Relaxed point defects in Sc2SnMg7 (P4/mmm)

Each is one defect in a periodic cell, named by the atoms that it adds and removes. Nearby atoms may have rearranged, and its site needn't be the most stable one. Unless it was free, the lattice is the bulk crystal's, which may come from another functional.

One interstitial H atom (HMg56Sc16Sn8, net moment 0.4 μB), relaxed in r2SCAN with the lattice free:
81
Lattice="-4.4503 -4.4503 0 0 -8.9006 0 0 22.2516 45.7866" pbc="T T T"
Sc -2.236 -8.893 0.007
Sc -0.011 -6.668 0.007
Sc -2.236 -4.443 0.007
Sc -0.011 -2.217 0.007
Sn -0.011 -4.443 2.236
Sn -0.011 0.008 2.236
Sc -2.236 -6.668 2.364
Sc -2.236 -2.217 2.364
Mg -2.235 -4.443 4.644
Mg -0.011 -2.216 4.644
Mg -2.237 0.008 4.644
Mg -0.011 2.232 4.644
Mg -2.236 -6.668 6.849
Mg -2.236 -2.217 6.848
Mg -0.011 -4.443 6.949
Mg -0.011 0.008 6.949
Mg -2.236 -4.443 9.178
Mg -0.011 -2.217 9.178
Mg -2.236 0.008 9.178
Mg -0.011 2.233 9.178
Mg -2.236 -2.217 11.46
Mg -0.011 0.008 11.46
Mg -2.236 2.233 11.461
Mg -0.011 4.458 11.46
Mg -2.236 -4.442 13.74
Mg -0.012 -2.217 13.74
Mg -2.236 0.007 13.74
Mg -0.01 2.233 13.74
Mg -0.011 0.008 15.97
Mg -0.011 4.458 15.97
Mg -2.236 -2.217 16.077
Mg -2.236 2.233 16.068
Mg -2.234 0.012 18.275
Mg -0.016 2.235 18.275
Mg -2.238 4.453 18.275
Mg -0.006 6.682 18.275
Sc -2.236 6.683 20.537
Sc -2.236 2.233 20.57
Sn -0.011 4.458 20.688
Sn -0.011 8.908 20.688
H -2.236 2.233 22.902
Sc -2.236 4.477 22.901
Sc -4.442 6.683 22.901
Sc -0.03 6.683 22.901
Sc -2.236 8.89 22.901
Sn -0.011 4.458 25.113
Sn -0.011 8.908 25.113
Sc -2.236 2.233 25.231
Sc -2.236 6.683 25.264
Mg -2.237 4.453 27.527
Mg -0.006 6.682 27.527
Mg -2.235 8.913 27.527
Mg -0.016 11.135 27.527
Mg -2.236 6.683 29.725
Mg -2.236 11.134 29.733
Mg -0.011 8.908 29.831
Mg -0.011 13.359 29.831
Mg -2.236 4.459 32.061
Mg -0.012 6.683 32.061
Mg -2.236 8.907 32.061
Mg -0.01 11.134 32.061
Mg -2.236 6.683 34.342
Mg -0.011 8.908 34.341
Mg -2.236 11.134 34.34
Mg -0.011 13.359 34.341
Mg -2.236 8.908 36.624
Mg -0.011 11.134 36.624
Mg -2.236 13.359 36.624
Mg -0.011 15.584 36.624
Mg -0.011 13.359 38.853
Mg -0.011 17.809 38.853
Mg -2.236 11.134 38.953
Mg -2.236 15.584 38.954
Mg -2.235 8.909 41.158
Mg -0.011 11.135 41.158
Mg -2.237 13.358 41.158
Mg -0.01 15.583 41.158
Sc -2.236 11.134 43.438
Sc -2.236 15.584 43.437
Sn -0.011 13.359 43.566
Sn -0.011 17.809 43.566
